Relaxed surfaces of LaNiO3 (R-3)

Miller indices refer to the conventional cell with roughly a = 5.4 Å, c = 27.0 Å. A slab's termination, or an adsorbate's site, needn't be the most stable one. Unless it was free, the lattice is the bulk crystal's, which may come from another functional.

A (10-17) slab (32 La, 32 Ni and 96 O atoms), relaxed in r2SCAN with the first 62 atoms held:
160
Lattice="5.45 0 0 0 28.3754 0 0 0 28.0138" pbc="T T F"
Ni 2.725 10.447 12.134
Ni 0 24.635 12.134
La 0 8.378 12.186
O 2.941 8.419 12.209
O 0.216 22.606 12.209
La 2.725 22.566 12.186
La 0 12.232 12.432
O 2.385 12.339 12.411
La 2.725 26.419 12.432
O 5.11 26.527 12.411
Ni 0 0 12.519
Ni 2.725 14.188 12.519
O 0.34 1.848 12.627
La 2.725 1.956 12.606
O 3.065 16.036 12.627
La 0 16.144 12.606
O 5.234 5.769 12.829
O 2.509 19.957 12.829
Ni 0 3.74 12.905
La 2.725 5.81 12.852
Ni 2.725 17.928 12.905
La 0 19.998 12.852
O 1.294 10.051 13.535
O 4.019 24.239 13.535
O 4.197 13.861 13.646
O 1.472 28.048 13.646
O 3.939 10.342 13.771
O 1.214 24.53 13.771
O 4.319 0.13 14.018
O 3.857 3.533 13.996
Ni 2.725 8.926 14.007
O 1.593 14.318 14.018
O 1.132 17.721 13.996
Ni 0 23.113 14.007
O 1.511 7.509 14.243
O 4.236 21.697 14.243
O 1.253 3.991 14.367
O 3.978 18.178 14.367
O 4.156 7.8 14.479
O 1.431 21.988 14.479
Ni 0 14.111 15.109
Ni 2.725 28.299 15.109
La 2.725 12.042 15.162
O 0.216 12.083 15.185
La 0 26.229 15.162
O 2.941 26.27 15.185
La 0 1.708 15.407
O 2.385 1.815 15.387
La 2.725 15.896 15.407
O 5.11 16.003 15.387
Ni 2.725 3.664 15.495
Ni 0 17.851 15.495
O 3.065 5.512 15.603
La 0 5.62 15.582
O 0.34 19.7 15.603
La 2.725 19.807 15.582
O 2.509 9.433 15.805
La 0 9.474 15.828
O 5.234 23.62 15.805
La 2.725 23.661 15.828
Ni 2.725 7.404 15.88
Ni 0 21.592 15.88
Ni 0.703 15.848 7.918
O 1.508 17.445 8.052
O 4.352 3.302 8.19
O 2.018 6.8 8.283
O 4.797 21.047 8.267
O 3.859 10.709 8.57
O 1.168 24.909 8.555
O 1.687 14.449 8.651
O 4.346 0.253 8.863
O 0 8.64 9.034
O 2.763 22.867 9.025
Ni 0.408 6.838 9.145
O 0.371 4.96 9.235
La 0.227 18.964 9.175
O 3.167 19.199 9.23
Ni 3.195 21.069 9.156
La 2.853 4.693 9.283
La 2.99 8.621 9.366
La 0.294 22.858 9.371
Ni 0.001 10.494 9.529
O 5.03 16.132 9.469
Ni 2.721 24.72 9.528
La 2.712 12.373 9.652
La 5.418 26.605 9.652
Ni 2.823 0.146 9.882
O 2.457 1.984 9.932
La 5.399 2.024 9.94
O 0.257 12.344 9.871
Ni 0.091 14.252 9.863
O 2.971 26.613 9.903
La 2.758 16.294 9.964
O 4.282 6.569 10.342
O 1.62 20.792 10.331
O 1.634 10.253 10.448
O 4.347 24.475 10.455
O 1.342 6.66 10.916
O 4.103 20.848 10.935
O 1.171 28.239 10.915
Ni 0.075 5.314 11.026
O 3.878 14.086 10.964
Ni 2.838 19.506 11.014
O 4.428 10.412 11.181
O 1.52 18.125 11.197
O 1.699 24.594 11.155
O 4.239 3.946 11.254
O 1.239 14.593 11.399
O 3.928 0.307 11.478
O 1.42 4.134 11.54
O 4.161 18.274 11.513
O 4.247 3.356 16.536
O 4.014 13.765 16.501
O 1.305 27.905 16.474
O 1.486 17.446 16.615
O 1.205 13.914 16.817
O 3.747 21.627 16.833
O 3.936 28.093 16.759
O 1.026 7.445 16.859
Ni 5.337 12.533 17
Ni 2.65 26.725 16.987
O 1.554 3.8 17.098
O 4.072 11.191 17.079
O 4.297 17.953 17.05
O 1.383 25.379 17.098
O 3.828 7.564 17.558
O 1.091 21.786 17.566
O 1.105 11.247 17.683
O 3.893 25.47 17.672
La 2.776 1.64 18.074
O 0.268 1.679 18.082
Ni 5.352 3.518 18.132
O 5.204 5.426 18.111
La 5.417 15.745 18.05
O 2.468 19.695 18.143
Ni 2.634 17.787 18.151
La 2.757 5.434 18.362
La 0.013 19.666 18.361
Ni 0.004 7.319 18.485
O 3.145 15.907 18.545
Ni 2.724 21.545 18.485
La 2.431 9.181 18.643
La 5.185 23.418 18.648
La 5.322 27.346 18.73
O 5.009 12.84 18.783
La 2.498 13.076 18.838
O 2.354 27.079 18.779
Ni 4.98 10.971 18.857
Ni 2.317 25.201 18.868
O 5.413 9.172 18.989
O 2.725 23.399 18.98
O 3.829 3.411 19.151
O 1.038 17.59 19.363
O 4.316 21.33 19.444
O 1.557 7.13 19.459
O 3.378 10.992 19.747
O 0.707 25.239 19.73
O 3.823 0.362 19.824
O 1.217 14.594 19.962
Ni 2.022 16.191 20.095

A (2 0 -2 11) slab (32 La, 32 Ni and 96 O atoms, net moment 3 μB), relaxed in r2SCAN with the first 89 atoms held:
160
Lattice="5.45 0 0 -2.725 24.8901 0 0 0 31.2901" pbc="T T F"
La 2.725 22.444 12.076
O 0.216 22.481 12.103
O 3.939 10.118 12.188
Ni 2.725 17.754 12.235
O 1.511 7.249 12.317
Ni 2.725 8.684 12.253
Ni 0 24.504 12.271
La 0 19.814 12.43
O 2.509 19.776 12.402
O -1.253 13.626 12.485
O 4.156 7.51 12.587
La 0 1.35 12.78
O 2.385 1.46 12.772
O 1.593 14.036 12.908
Ni 2.725 3.282 13.101
O 1.132 17.417 13.293
O 3.065 5.104 13.429
La 0 5.213 13.421
O -1.431 23.944 13.615
O -1.472 17.827 13.717
La 2.725 11.639 13.772
O 0.216 11.677 13.799
Ni 2.725 6.949 13.931
Ni 0 22.77 13.949
O 1.214 24.204 13.884
Ni 0 13.7 13.967
O -1.214 21.335 14.014
La 0 9.01 14.126
O 2.509 8.972 14.098
O 4.197 2.822 14.181
O 1.431 21.596 14.283
La 2.725 15.436 14.477
O -0.34 15.546 14.469
O 1.593 3.232 14.605
Ni 0 17.368 14.797
O 1.132 6.613 14.989
O 0.34 19.19 15.125
La 2.725 19.299 15.117
O -1.431 13.139 15.311
O 3.978 7.023 15.413
La 2.725 0.835 15.468
O 0.216 0.873 15.496
Ni 0 11.966 15.645
O 1.214 13.4 15.58
Ni 0 21.035 15.627
Ni 0 2.896 15.663
O 4.236 10.531 15.71
O -0.216 23.058 15.795
La 2.725 23.096 15.822
O 1.472 16.908 15.877
O 1.431 10.792 15.979
La 2.725 4.632 16.173
O -0.34 4.741 16.165
O -1.132 17.318 16.301
Ni 0 6.563 16.493
O -1.593 20.699 16.686
O 0.34 8.386 16.821
La 2.725 8.495 16.814
O 4.019 2.335 17.007
O 1.253 21.109 17.109
La 0 14.921 17.164
O 2.941 14.959 17.192
Ni 0 1.161 17.341
O 1.214 2.596 17.276
Ni 0 10.231 17.323
Ni 2.725 16.982 17.359
O 1.511 24.617 17.406
O -0.216 12.254 17.491
La 2.725 12.292 17.518
O 1.472 6.104 17.573
O -1.294 24.878 17.675
La 0 18.718 17.869
O 2.385 18.827 17.861
O 4.319 6.514 17.997
Ni 2.725 20.649 18.189
O 3.857 9.895 18.382
O -2.385 22.472 18.518
La 0 22.581 18.51
O 1.294 16.421 18.703
O 1.253 10.305 18.805
La 0 4.117 18.86
O 2.941 4.155 18.888
Ni 2.725 15.247 19.037
O -1.511 16.682 18.973
Ni 2.725 24.317 19.019
Ni 2.725 6.178 19.055
O 1.511 13.813 19.102
O 5.234 1.45 19.187
La 2.725 1.488 19.215
O -0.515 21.345 8.002
O 3.844 0.275 8.699
O 2.873 19.421 8.678
Ni -2.312 21.337 8.793
La -0.018 19.319 8.928
La 0.239 22.966 9.412
O 2.631 23.098 9.411
Ni 5.431 0.067 9.654
O -0.552 10.482 9.677
O 0.361 1.994 9.898
La 2.778 1.707 10.075
O 1.332 20.797 10.251
Ni 0.002 3.804 10.446
O -0.315 5.735 10.424
O 2.904 8.383 10.383
O 1.091 14.389 10.436
La -0.002 8.453 10.521
Ni 3.104 10.475 10.457
Ni 2.689 19.527 10.528
O -1.464 20.883 10.54
O -1.131 24.63 10.618
O 1.383 18.187 10.693
O -1.332 18.329 10.866
La 2.867 5.748 11.034
O 2.564 12.24 10.984
La 0.181 12.209 11.109
O 1.626 24.843 11.287
Ni 2.67 14.096 11.402
O 3.872 3.404 11.477
La 0.047 16.014 11.724
O 1.287 3.897 11.89
O 1.322 9.863 11.926
O 3.075 15.891 11.897
O -1.165 20.317 19.22
O 2.373 8.048 19.441
O -1.415 13.942 19.527
La -0.041 7.996 19.558
O 1.53 20.778 19.673
Ni 2.772 9.836 19.906
O 1.019 24.297 20.011
La -0.113 11.761 20.184
O 2.929 11.689 20.296
O 0.194 18.491 20.296
O 1.357 5.582 20.441
O 1.358 3.05 20.739
O 4.123 5.565 20.661
Ni 2.511 13.467 20.718
La 2.728 18.166 20.698
Ni 0.025 20.281 20.725
O -1.622 24.258 20.716
Ni 2.709 4.347 20.762
O 4.37 9.535 20.86
O 2.529 15.322 20.869
O -0.308 22.112 21.009
La 0.043 15.561 21.056
O 3.897 2.888 21.256
La 2.714 21.881 21.395
O 0.921 13.281 21.614
Ni 0.002 23.891 21.603
O -1.301 19.811 21.908
La 5.189 0.752 22.003
O 1.196 19.913 22.089
O -1.228 17.127 22.231
O 1.276 17.191 22.326
Ni 0.005 18.412 22.292
O 2.657 0.725 22.425
Ni 2.355 2.536 22.424
La 0.008 4.525 22.386
O 1.566 23.548 22.538
O 2.481 4.397 22.611
O 0.708 2.522 23.282
